Relaxed structures: amorphous SiO2/HfO2 with an oxide layer of 50% Pa and 50% Ta

Each slab has the added oxide between SiO2 below and HfO2 above. Learned potentials melted, quenched and relaxed it. DFT then relaxed only its middle, for up to 12 steps.

A slab (Hf24O116Pa4Si24Ta4), relaxed in r2SCAN:
172
Lattice="10.5 0 0 0 10.5 0 0 0 30" pbc="T T F"
O 3.533 9.895 5.199
O 1.272 0.677 5.288
O 3.287 2.171 5.255
O 3.229 7.18 5.549
O 9.991 2.781 5.642
Si 2.821 0.724 5.802
O 2.45 4.68 5.766
O 5.011 3.895 5.943
O 9.232 0.253 5.991
Si 0.002 1.269 6.049
O 7.404 2.807 6.098
Si 3.462 3.5 6.162
Si 3.416 8.642 6.23
Si 2.376 6.126 6.46
Si 8.826 3.444 6.57
O 0.836 6.633 6.622
O 8.62 5.064 6.669
Si 6.089 3.212 6.946
O 1.993 8.897 7.026
O 7.237 9.408 7.117
O 4.726 8.61 7.163
Si 8.752 9.887 7.291
O 3.221 0.674 7.408
O 6.768 6.92 7.363
O 9.786 8.64 7.463
O 0.48 1.343 7.609
Si 0.744 7.982 7.552
O 5.498 1.942 7.768
O 3.233 3.182 7.761
Si 7.53 5.58 7.785
Si 6.188 8.374 7.781
O 6.457 4.384 7.998
O 3.021 6.167 7.975
O 9.069 2.975 8.112
Si 3.953 1.817 8.31
O 8.807 0.345 8.61
Si 9.789 1.639 8.669
O 8.322 5.965 9.146
O 1.102 7.572 9.09
Si 2.402 6.626 9.404
O 5.968 8.524 9.38
O 3.91 1.621 9.873
O 3.588 7.418 10.121
O 10.368 1.72 10.173
O 1.93 5.375 10.282
Si 4.833 8.334 10.531
Si 8.456 5.694 10.722
O 9.907 5.089 11.028
O 4.206 9.749 10.969
O 7.308 4.595 11.098
Si 3.664 0.734 11.199
O 2.07 0.789 11.479
Si 0.769 1.77 11.522
Si 0.95 4.859 11.453
O 8.145 7.033 11.63
O 1.261 3.289 11.685
O 5.554 7.597 11.763
O 4.553 1.338 12.401
O 4.856 4.016 12.361
Si 6.468 4.389 12.457
Si 6.86 7.209 12.625
O 10.416 1.337 12.834
O 1.226 5.614 12.839
O 6.797 2.921 13.143
Si 5.166 2.603 13.177
O 6.654 5.75 13.325
O 6.899 8.352 13.791
Si 10.286 0.496 14.198
O 0.81 9.729 14.22
O 4.076 9.357 14.508
O 8.824 10.364 14.481
O 4.721 2.517 14.706
Pa 1.186 5.51 14.944
O 2.244 7.46 14.956
O 2.55 0.815 15.113
O 10.275 3.971 15.189
Ta 5.729 8.953 15.173
O 2.509 3.864 15.329
O 9.987 6.781 15.25
Ta 2.256 9.26 15.345
O 10.371 1.348 15.633
O 6.539 0.03 15.792
O 5.447 7.164 15.782
Ta 3.27 2.237 15.917
Pa 8.577 0.071 16.578
O 10.084 9.139 16.791
Hf 10.43 3.039 16.898
O 2.992 5.981 17.135
O 4.508 1.443 17.196
Pa 9.409 7.13 17.174
O 4.828 9.124 17.179
O 2.192 9.172 17.211
O 0.497 5.221 17.284
O 8.109 5.588 17.323
O 1.823 2.254 17.38
O 7.685 8.682 17.415
Ta 4.64 6.878 17.459
O 8.709 2.066 17.569
O 5.452 5.286 17.718
Si 4.764 0.058 17.93
O 6.093 0.194 18.905
Hf 7.033 5.269 19.02
Pa 1.929 5.41 18.962
O 0.692 7.327 18.965
O 5.93 7.325 19.036
O 3.587 0.039 19.122
O 0.576 3.475 19.102
O 6.046 3.414 19.169
O 3.399 7.322 19.175
O 8.585 0.071 19.29
O 0.935 0.22 19.257
O 3.247 3.662 19.306
O 8.518 7.136 19.379
Hf 1.985 8.973 19.36
Hf 1.959 1.971 19.517
Hf 7.457 2.002 19.511
O 8.456 3.8 19.452
Hf 7.354 8.867 19.531
Hf 4.723 3.658 20.73
O 0.644 5.44 20.746
Hf 10.018 0.161 20.802
Hf 9.892 3.749 20.836
O 5.847 5.427 20.781
Hf 4.672 7.149 20.809
Hf 9.931 7.138 20.843
Hf 4.757 0.177 20.887
O 0.6 8.889 20.934
O 5.916 1.814 21.001
O 5.874 8.964 20.957
O 0.602 1.957 21.058
O 3.335 1.839 21.161
O 8.596 1.901 21.207
O 3.362 5.496 21.18
O 8.58 8.907 21.25
O 3.286 8.96 21.184
O 8.7 5.464 21.364
O 4.488 0.179 22.904
O 9.74 0.169 22.918
O 4.489 3.676 22.905
O 9.742 3.671 22.921
O 4.49 7.178 22.901
O 9.741 7.173 22.921
O 1.961 0.173 23.099
O 7.214 0.182 23.111
O 1.964 3.676 23.103
O 7.215 3.679 23.109
O 1.961 7.176 23.098
O 7.217 7.181 23.11
Hf 3.081 1.926 23.386
Hf 8.332 1.929 23.405
Hf 3.08 5.428 23.385
Hf 8.332 5.429 23.405
Hf 3.08 8.926 23.383
Hf 8.332 8.932 23.404
Hf 0.499 0.172 24.498
Hf 5.74 0.181 24.493
Hf 0.501 3.673 24.5
Hf 5.742 3.68 24.492
Hf 0.5 7.174 24.5
Hf 5.742 7.181 24.49
O 1.651 1.922 24.917
O 4.45 1.933 24.861
O 6.892 1.932 24.927
O 9.709 1.923 24.874
O 1.647 5.427 24.917
O 4.449 5.433 24.859
O 6.889 5.431 24.922
O 9.704 5.421 24.878
O 1.649 8.921 24.918
O 4.449 8.93 24.857
O 6.889 8.932 24.923
O 9.705 8.929 24.877

A slab (Hf24O116Pa4Si24Ta4), relaxed in r2SCAN:
172
Lattice="10.5 0 0 0 10.5 0 0 0 30" pbc="T T F"
O 6.418 1.572 5.44
O 4.098 6.416 5.441
O 6.151 4.342 5.466
O 1.29 6.825 5.486
O 8.534 3.008 5.613
O 9.166 7.465 5.586
O 7.341 9.453 5.747
O 0.769 2.7 6.012
Si 6.956 3.012 6.01
O 6.619 6.899 6.017
O 4.811 10.078 6.005
O 10.021 4.987 6.075
Si 5.498 5.743 6.074
Si 6.309 0.128 6.199
Si 10.364 6.546 6.216
Si 2.75 7.057 6.18
Si 7.791 7.989 6.3
Si 9.867 3.431 6.421
O 2.774 8.665 6.411
O 2.642 0.963 6.47
Si 3.431 10.082 6.834
Si 2.055 2.389 6.968
O 3.116 3.634 6.989
O 6.863 2.955 7.643
O 5.06 5.32 7.58
O 2.64 6.227 7.574
O 6.517 0.387 7.785
O 10.346 6.828 7.827
Si 3.524 4.917 7.933
O 8.091 8.083 7.908
O 9.66 3.035 7.995
O 3.594 10.123 8.44
O 1.585 2.335 8.527
Si 6.589 1.735 8.67
Si 9.029 7.041 8.747
O 8.13 5.674 8.921
Si 0.103 2.43 9.2
O 5.164 1.936 9.419
O 3.567 4.517 9.477
O 10.342 0.92 9.811
O 7.687 1.732 9.826
Si 3.598 9.611 9.97
O 9.333 7.698 10.18
O 4.779 8.545 10.295
O 2.26 8.767 10.298
Si 7.429 5.572 10.401
O 10.465 3.453 10.458
O 6.24 4.452 10.451
Si 4.601 4.536 10.718
O 6.691 6.961 10.82
O 3.751 0.429 10.954
Si 4.748 1.709 10.966
Si 5.226 7.378 11.331
Si 10.166 0.423 11.371
Si 7.658 1.543 11.439
O 8.716 5.54 11.437
O 4.351 5.989 11.402
O 4.222 3.155 11.531
Si 9.587 6.934 11.604
O 8.572 0.235 11.696
O 0.726 6.961 11.661
Si 1.482 8.405 11.669
O 0.394 9.58 11.802
O 6.087 1.404 11.889
Si 10.041 3.122 12.015
O 8.404 2.828 12.095
O 0.213 1.648 12.291
O 5.157 7.948 12.842
O 9.058 7.7 12.915
O 2.491 8.466 12.938
O 0.037 4.197 13.079
O 4.308 10.43 14.004
Ta 3.947 8.593 14.147
O 7.27 0.586 14.373
Si 9.61 7.906 14.438
O 0.293 6.857 14.75
O 9.92 9.455 14.802
Pa 5.571 1.347 15.042
O 9.999 2.279 15.136
O 2.321 4.531 15.114
Pa 0.296 4.62 15.177
O 3.428 7.036 15.328
O 8.334 7.504 15.395
O 5.583 8.578 15.373
O 3.13 1.858 15.534
O 8.69 4.734 15.576
Pa 9.098 0.712 15.809
O 2.61 9.305 15.883
O 5.145 3.524 16
O 7.352 2.175 16.264
Ta 6.956 8.152 16.446
O 4.888 0.3 16.74
Hf 3.166 3.677 16.723
Ta 2.714 0.577 16.836
Pa 7.117 4.198 16.829
Ta 2.396 7.57 16.788
O 7.772 9.843 16.813
O 6.357 6.305 16.897
O 0.834 0.43 17.142
O 0.996 3.514 17.057
O 1.065 6.263 17.179
O 3.09 2.107 18.082
O 3.736 7.655 18.123
O 3.636 5.014 18.267
O 8.831 4.473 18.378
O 6.317 8.338 18.397
O 1.328 8.483 18.414
O 9.184 1.305 18.468
O 3.289 10.238 18.564
Hf 10.4 3.066 18.734
O 6.231 4.542 18.744
O 9.354 8.309 18.704
O 6.282 1.447 18.808
Hf 5.351 6.375 18.785
Hf 5.457 10.253 18.777
Hf 0.198 6.677 19.047
Hf 0.139 10.195 19.083
O 0.944 4.639 19.503
O 1.004 1.633 19.622
Hf 2.829 8.496 20.04
Hf 2.873 1.264 20.108
Hf 7.812 1.389 20.166
Hf 7.796 4.633 20.244
Hf 2.797 4.929 20.161
O 6.848 6.561 20.17
Hf 7.969 8.288 20.167
O 1.685 6.833 20.323
O 6.886 9.989 20.266
O 4.175 6.55 20.515
O 1.58 9.955 20.515
O 3.623 3.104 20.58
O 9.352 3.092 20.563
O 9.36 6.498 20.584
O 4.282 10.073 20.611
O 9.346 10.108 20.617
O 6.845 3.035 20.752
O 2.972 1.325 22.262
O 8.222 1.325 22.265
O 2.972 4.827 22.262
O 8.222 4.826 22.265
O 2.973 8.325 22.262
O 8.223 8.323 22.264
O 0.25 1.322 22.465
O 5.501 1.324 22.46
O 0.25 4.822 22.463
O 5.501 4.823 22.459
O 0.251 8.322 22.462
O 5.501 8.324 22.459
Hf 4.389 3.075 22.745
Hf 4.388 6.574 22.745
Hf 9.638 6.571 22.75
Hf 4.39 10.075 22.747
Hf 9.64 10.07 22.749
Hf 9.638 3.071 22.75
Hf 1.726 1.321 23.849
Hf 6.975 1.323 23.85
Hf 1.726 4.821 23.85
Hf 6.975 4.823 23.85
Hf 1.727 8.32 23.849
Hf 6.974 8.323 23.849
O 3.021 3.074 24.218
O 8.271 3.075 24.223
O 3.022 6.574 24.221
O 8.271 6.574 24.224
O 3.023 10.073 24.219
O 8.272 10.072 24.222
O 0.58 3.072 24.277
O 5.83 3.075 24.273
O 0.582 6.571 24.274
O 5.83 6.574 24.271
O 0.581 10.07 24.275
O 5.83 10.074 24.272

A slab (Hf24O116Pa4Si24Ta4), relaxed in r2SCAN:
172
Lattice="10.5 0 0 0 10.5 0 0 0 30" pbc="T T F"
O 2.559 4.74 5.412
O 4.433 6.752 5.426
O 5.259 4.156 5.482
O 10.474 4.151 5.749
Si 4.066 5.213 5.86
O 2.59 8.597 5.859
O 5.133 9.379 5.922
O 5.955 1.586 5.967
O 10.284 9.016 6.137
O 7.864 3.404 6.16
Si 6.244 3.152 6.346
Si 4.122 8.143 6.265
Si 1.242 4.993 6.364
O 0.971 6.608 6.395
O 7.634 10.082 6.423
Si 6.064 0.06 6.58
Si 1.165 8.214 6.566
Si 9.262 3.897 6.824
Si 8.955 9.348 7.062
O 3.843 5.244 7.459
O 9.126 5.378 7.466
O 8.441 7.936 7.636
O 5.896 3.523 7.892
O 1.379 4.453 7.915
O 4.256 7.725 7.863
O 9.848 2.943 8.039
O 5.434 0.229 8.08
O 1.408 8.662 8.1
O 6.817 6.023 8.24
Si 8.358 6.497 8.316
O 9.446 10.3 8.277
Si 3.867 6.323 8.653
Si 0.545 3.571 9.013
Si 6.134 4.733 8.954
O 2.849 10.264 9.161
O 1.703 2.388 9.355
Si 2.335 8.679 9.384
O 2.73 7.054 9.533
O 4.829 5.48 9.636
Si 8.807 0.221 9.739
Si 5.553 0.48 9.655
O 7.199 0.553 9.811
O 8.978 6.488 9.821
Si 2.745 1.245 9.893
O 4.373 1.617 9.961
O 6.902 4.146 10.228
O 0.059 4.411 10.271
O 9.466 1.515 10.506
O 9.267 9.473 10.721
O 5.135 9.756 10.654
O 1.851 8.799 10.918
Si 9.714 5.614 10.998
O 2.105 0.908 11.373
O 0.214 6.511 11.927
O 8.667 4.971 12.035
O 4.406 7.662 12.045
Si 2.034 9.942 12.017
Si 9.051 1.824 12.071
Si 4.895 9.196 12.137
O 7.605 2.445 12.249
Ta 6.858 4.198 12.17
Si 9.553 9.559 12.313
O 5.028 3.506 12.357
O 6.276 6.018 12.534
O 10.225 2.634 12.816
O 3.48 9.831 12.842
O 8.913 0.412 12.863
O 0.645 9.66 12.854
O 2.4 3.271 13.133
O 8.93 8.312 13.118
O 6.19 9.367 13.077
Si 4.91 6.592 13.15
Si 3.883 3.873 13.418
O 3.781 5.495 13.462
Pa 0.243 7.039 13.996
O 6.888 4.134 14.266
O 2.18 7.88 14.41
Pa 0.839 3.048 14.511
O 5.311 7.381 14.544
O 0.91 5.149 14.612
O 8.611 6.257 14.831
Pa 7.244 8.385 14.761
O 4.198 3.344 14.935
O 2.917 0.988 15.061
Pa 3.36 9.284 15.408
O 9.582 3.558 15.524
O 10.076 8.382 15.526
Ta 8.056 4.618 15.591
O 5.751 10.061 15.647
O 8.382 10.261 15.6
Si 3.524 2.24 15.895
O 0.152 1.274 16.262
O 1.594 9.539 16.476
O 2.183 2.96 16.616
Ta 6.994 0.544 16.704
O 7.348 2.327 16.663
Ta 10.184 9.944 16.715
O 7.33 8.087 16.804
O 4.137 8.164 16.915
O 4.583 1.746 16.977
O 7.699 5.271 17.29
O 8.558 0.322 18.019
Hf 0.888 2.139 18.078
O 9.81 8.517 18.207
Hf 7.956 7.018 18.445
O 0.449 0.17 18.512
O 9.574 3.032 18.541
O 6.16 0.624 18.593
O 2.473 6.111 18.629
O 9.782 6.024 18.672
O 5.957 6.383 18.726
Hf 4.143 7.35 18.723
O 2.621 1.35 18.823
O 6.108 3.319 18.809
Hf 4.526 1.987 18.989
Hf 7.812 2.258 18.951
O 2.482 8.652 18.994
Hf 0.838 7.417 19.114
O 1.101 3.639 19.655
O 7.82 8.761 19.848
O 4.842 8.696 19.942
Hf 9.554 10.023 19.969
O 4.094 3.595 20.102
Hf 9.696 4.601 20.084
Hf 6.106 4.894 20.128
Hf 2.248 10.287 20.132
Hf 2.579 4.848 20.219
Hf 6.245 9.907 20.263
O 7.927 3.629 20.426
O 7.847 6.08 20.469
O 0.565 8.8 20.537
O 4.366 0.736 20.606
O 7.93 0.879 20.574
O 4.295 6.094 20.634
O 0.671 0.916 20.718
O 0.815 6.056 20.683
O 2.562 4.944 22.276
O 6.063 4.945 22.276
O 9.564 4.944 22.275
O 2.563 10.193 22.278
O 6.061 10.194 22.278
O 9.565 10.194 22.278
O 2.563 2.219 22.47
O 6.063 2.22 22.472
O 9.56 2.22 22.47
O 2.562 7.471 22.468
O 6.063 7.471 22.471
O 9.562 7.47 22.47
Hf 0.811 1.105 22.759
Hf 4.312 1.104 22.761
Hf 7.811 1.105 22.761
Hf 0.811 6.355 22.758
Hf 4.312 6.356 22.758
Hf 7.812 6.356 22.759
Hf 2.563 3.691 23.859
Hf 6.063 3.691 23.859
Hf 9.562 3.691 23.859
Hf 2.563 8.94 23.86
Hf 6.063 8.941 23.861
Hf 9.564 8.941 23.861
O 0.811 4.985 24.233
O 4.311 4.985 24.233
O 7.814 4.984 24.232
O 0.813 10.235 24.235
O 4.312 10.235 24.236
O 7.812 10.233 24.235
O 0.812 2.544 24.282
O 4.312 2.544 24.285
O 7.812 2.543 24.288
O 0.813 7.793 24.284
O 4.311 7.793 24.285
O 7.813 7.792 24.286

A slab (Hf24O116Pa4Si24Ta4), relaxed in r2SCAN:
172
Lattice="10.5 0 0 0 10.5 0 0 0 30" pbc="T T F"
O 8.712 0.802 5.401
O 0.924 1.578 5.516
O 3.571 0.845 5.568
O 9.361 3.34 5.643
O 3.072 6.178 5.557
O 2.744 3.464 5.657
O 8.337 8.736 5.843
O 6.132 10.405 5.8
Si 9.87 1.815 5.981
O 0.664 5.128 5.965
O 4.128 8.732 6.027
Si 2.43 1.911 6.085
O 8.807 6.131 6.053
Si 7.721 10.218 6.145
Si 2.249 4.91 6.205
Si 4.583 10.281 6.326
Si 9.651 4.77 6.387
Si 3.612 7.319 6.613
Si 8.448 7.494 6.883
O 4.711 6.505 7.492
O 9.931 1.533 7.585
O 7.008 7.413 7.577
O 2.352 7.602 7.623
O 2.51 1.845 7.712
O 2.392 4.998 7.83
O 7.852 10.403 7.757
O 4.439 0.126 7.929
O 9.295 4.494 7.96
O 9.434 7.773 8.161
O 7.606 2.42 8.253
O 6.715 4.896 8.341
Si 8.604 1.15 8.438
Si 6.062 6.389 8.352
Si 3.667 1.329 8.731
Si 7.96 3.932 8.712
Si 2.115 6.365 8.662
O 4.771 2.489 9.107
O 0.722 6.55 9.356
Si 9.845 7.28 9.594
O 3.121 6.438 9.925
O 5.934 6.792 9.916
O 9.006 0.914 9.959
O 3.288 0.684 10.16
O 8.839 6.172 10.166
O 8.259 3.775 10.314
O 0.916 10.414 10.433
O 0.325 4.365 10.562
Si 4.467 3.007 10.718
O 9.941 8.409 10.706
O 2.79 3.184 10.841
O 5.071 4.497 10.83
Si 9.319 4.827 10.932
Si 10.165 0.725 11.05
O 2.928 8.803 11.132
Si 2.365 10.305 11.146
Si 5.554 5.964 11.263
Si 3.055 7.217 11.335
Si 1.291 3.377 11.399
O 0.315 2.091 11.602
O 5.101 2.146 11.96
O 4.434 6.82 12.064
Si 9.6 8.773 12.238
O 9.44 10.386 12.245
O 1.844 6.689 12.261
O 6.723 5.82 12.351
O 9.175 5.187 12.507
O 2.231 0.341 12.674
O 8.364 7.847 12.67
O 1.375 4.058 12.858
Si 8.075 6.293 13.072
O 0.334 8.506 13.245
Si 1.284 7.279 13.66
O 7.238 10.412 13.929
Pa 5.902 1.405 13.982
O 0.37 6.156 14.408
O 4.17 10.457 14.406
Ta 2.009 0.6 14.598
Ta 0.799 4.262 14.596
O 8.051 6.217 14.655
O 2.48 7.719 14.652
O 2.026 2.437 14.787
O 9.876 3.141 14.832
O 0.291 0.154 14.964
O 4.741 2.529 15.178
O 2.55 4.848 15.274
O 7.733 1.933 15.409
Pa 8.502 10.406 15.842
O 8.994 8.442 16.044
O 4.967 8.148 16.124
O 6.094 0.293 16.185
Pa 3.399 6.625 16.339
Ta 4.491 9.955 16.268
O 2.743 0.332 16.435
Hf 3.333 3.343 16.425
O 4.874 4.974 16.407
Hf 8.846 6.442 16.439
Hf 8.881 3.138 16.614
O 10.298 4.916 16.594
O 7.655 4.759 16.659
O 9.574 1.212 17.185
O 1.528 2.892 17.29
O 1.993 7.911 17.4
O 2.651 5.202 17.76
O 7.472 6.781 18.116
O 7.716 9.699 18.139
O 4.401 3.081 18.183
Pa 6.095 4.673 18.174
O 7.256 2.942 18.289
O 4.736 9.758 18.283
O 10.037 6.738 18.375
O 4.82 6.755 18.422
O 9.793 3.25 18.549
Hf 0.688 1.558 18.598
Hf 0.79 4.766 18.601
Hf 6.3 8.367 18.737
O 0.155 9.911 18.693
Ta 0.904 8.158 18.945
O 2.503 1.006 19.358
O 1.649 6.347 19.714
O 1.648 3.368 19.777
Hf 8.748 10.094 19.919
Hf 3.53 2.882 19.99
Hf 8.432 2.936 20.048
O 7.398 4.86 20.014
Hf 8.694 6.524 20.026
Hf 3.573 6.651 20.046
O 2.4 8.63 20.029
Hf 3.781 10.153 20.021
O 7.614 1.153 20.237
O 4.479 4.793 20.343
O 7.543 8.319 20.289
O 10.101 1.374 20.382
O 9.983 4.951 20.446
O 10.073 8.211 20.504
O 4.896 8.31 20.476
O 4.758 1.335 20.562
O 3.613 3.062 22.137
O 8.867 3.08 22.137
O 3.619 6.551 22.143
O 8.87 6.58 22.136
O 3.612 10.075 22.146
O 8.865 10.069 22.145
O 0.89 3.073 22.339
O 6.142 3.071 22.325
O 0.897 6.574 22.336
O 6.144 6.568 22.326
O 6.137 10.072 22.341
O 0.891 10.071 22.351
Hf 5.021 1.323 22.627
Hf 10.278 1.323 22.629
Hf 5.022 4.818 22.621
Hf 10.278 4.826 22.622
Hf 5.029 8.317 22.625
Hf 10.278 8.321 22.634
Hf 2.362 3.069 23.726
Hf 7.606 3.075 23.717
Hf 2.361 6.565 23.728
Hf 7.612 6.571 23.717
Hf 2.362 10.069 23.735
Hf 7.609 10.073 23.725
O 3.652 1.322 24.103
O 8.898 1.33 24.091
O 3.651 4.809 24.097
O 6.457 4.822 24.146
O 8.898 4.83 24.088
O 3.653 8.313 24.091
O 6.462 8.319 24.149
O 8.901 8.322 24.101
O 1.211 1.324 24.16
O 6.459 1.328 24.15
O 1.208 4.824 24.155
O 1.213 8.316 24.165

A slab (Hf24O116Pa4Si24Ta4), relaxed in r2SCAN:
172
Lattice="10.5 0 0 0 10.5 0 0 0 30" pbc="T T F"
O 4.519 5.859 5.283
O 6.736 7.377 5.422
O 4.384 8.617 5.385
O 4.951 3.143 5.617
O 5.227 0.574 5.819
O 8.844 5.83 5.76
Si 5.155 7.275 5.806
O 8.979 3.137 5.959
O 2.621 10.382 6.072
O 0.638 4.596 6.216
Si 4.517 4.554 6.274
Si 4.161 9.939 6.291
Si 8.043 7.101 6.357
O 9.036 8.365 6.419
O 8.569 0.456 6.465
O 1.422 2.11 6.527
Si 9.541 4.578 6.476
Si 5.426 1.963 6.634
Si 8.461 1.982 6.981
O 3.075 4.313 6.967
Si 1.598 0.597 7.107
Si 1.624 3.633 7.081
O 6.899 2.22 7.2
Si 9.264 9.726 7.255
O 0.322 10.137 7.3
O 5.689 4.797 7.381
O 5.017 7.252 7.432
O 7.51 6.721 7.854
O 4.37 9.854 7.931
O 4.508 1.939 7.988
O 9.303 4.631 8.109
Si 6.006 6.187 8.153
O 9.339 2.092 8.362
O 2.257 0.732 8.586
O 1.1 3.578 8.634
O 8.564 9.489 8.723
Si 3.866 0.668 8.772
Si 10.008 3.449 8.994
O 5.737 6.035 9.718
O 6.548 8.491 9.982
O 6.959 0.615 10.095
Si 7.66 9.652 10.064
O 4.335 0.756 10.3
O 9.804 3.461 10.563
Si 5.866 7.28 10.771
Si 5.737 1.27 10.957
O 5.886 2.873 11.087
O 4.409 7.794 11.245
O 8.352 9.444 11.528
O 6.704 6.583 11.978
Si 9.752 3.458 12.176
O 4.268 5.381 12.166
O 2.075 7.031 12.193
O 1.139 9.539 12.304
Si 3.701 6.892 12.4
O 5.736 0.613 12.46
Pa 6.231 4.502 12.485
O 8.388 4.208 12.577
O 9.823 7.644 12.578
O 0.639 4.174 12.722
O 9.82 1.9 12.755
Si 0.907 7.967 12.793
O 1.95 1.92 12.988
Si 8.645 8.746 12.969
Ta 0.644 0.566 13.29
Si 1.715 3.396 13.668
O 6.287 2.846 13.797
O 4.233 7.457 13.84
Si 5.885 1.301 13.902
O 9.429 9.931 13.88
O 7.444 8.257 13.962
O 3.127 4.021 14.101
O 1.071 7.93 14.383
O 5.534 5.337 14.706
O 6.966 0.459 14.826
O 4.62 1.225 14.918
O 1.207 0.315 15.023
Hf 5.842 7.441 15.049
O 0.919 3.207 15.082
Ta 3.863 4.958 15.641
O 2.139 5.832 15.691
O 8.989 4.233 15.816
Si 1.337 7.221 15.775
Pa 8.708 10.439 16.084
Si 10.253 3.262 16.164
O 5.061 8.928 16.234
O 7.4 6.54 16.262
O 10.394 6.823 16.431
O 10.081 1.674 16.542
O 2.195 8.38 16.552
O 4.396 6.563 16.66
Pa 5.453 0.621 16.79
Hf 1.456 0.336 17.04
O 3.876 3.67 16.988
Ta 8.87 5.819 16.972
O 7.478 9.159 17.044
O 10.404 9.554 17.139
O 3.454 0.251 17.224
O 7.409 1.342 17.199
O 0.198 3.982 17.544
Pa 3.776 8.238 17.965
O 8.386 4.819 18.564
O 1.581 1.744 18.677
O 9.004 7.213 18.698
O 5.524 9.873 18.709
O 1.942 7.127 18.849
O 1.867 9.699 18.812
O 5.445 1.993 18.875
O 5.584 4.545 18.922
O 5.583 7.338 18.899
Hf 3.897 3.44 19.116
Hf 7.206 8.69 19.119
O 8.963 9.776 19.103
O 9.074 2.309 19.196
O 2.04 4.251 19.24
Hf 0.192 8.595 19.2
Ta 0.359 3.239 19.325
Hf 7.171 3.303 19.318
Hf 5.482 5.996 20.445
Hf 8.869 5.977 20.405
Hf 2.036 0.546 20.461
Hf 5.349 0.6 20.465
Hf 8.945 0.686 20.509
O 10.498 4.725 20.475
Hf 2.096 5.957 20.46
O 3.855 4.785 20.659
O 0.252 10.018 20.72
O 3.717 10.027 20.664
O 7.124 10.055 20.666
O 3.64 2.083 20.754
O 7.26 4.734 20.792
O 0.17 7.279 20.834
O 7.298 7.347 20.822
O 7.175 2.048 20.913
O 0.365 2.063 20.938
O 3.726 7.215 20.882
O 1.975 6.178 22.546
O 5.468 6.174 22.55
O 8.967 6.175 22.546
O 1.979 0.922 22.57
O 5.471 0.92 22.572
O 8.966 0.92 22.572
O 1.978 8.705 22.744
O 5.48 8.703 22.747
O 8.975 8.704 22.744
O 1.975 3.449 22.755
O 5.471 3.447 22.766
O 8.971 3.446 22.761
Hf 0.226 7.589 23.024
Hf 3.727 7.586 23.025
Hf 7.226 7.585 23.028
Hf 0.224 2.334 23.053
Hf 3.723 2.331 23.058
Hf 7.22 2.333 23.059
Hf 1.974 4.927 24.134
Hf 5.471 4.927 24.142
Hf 8.973 4.926 24.136
Hf 1.978 10.165 24.148
Hf 8.976 10.164 24.149
Hf 5.478 10.165 24.151
O 0.225 0.96 24.523
O 3.725 0.959 24.532
O 7.22 0.961 24.533
O 0.222 6.219 24.496
O 3.72 6.218 24.503
O 7.22 6.219 24.504
O 0.225 3.779 24.57
O 3.72 3.776 24.578
O 7.223 3.779 24.576
O 0.227 9.016 24.562
O 3.729 9.015 24.562
O 7.23 9.016 24.567
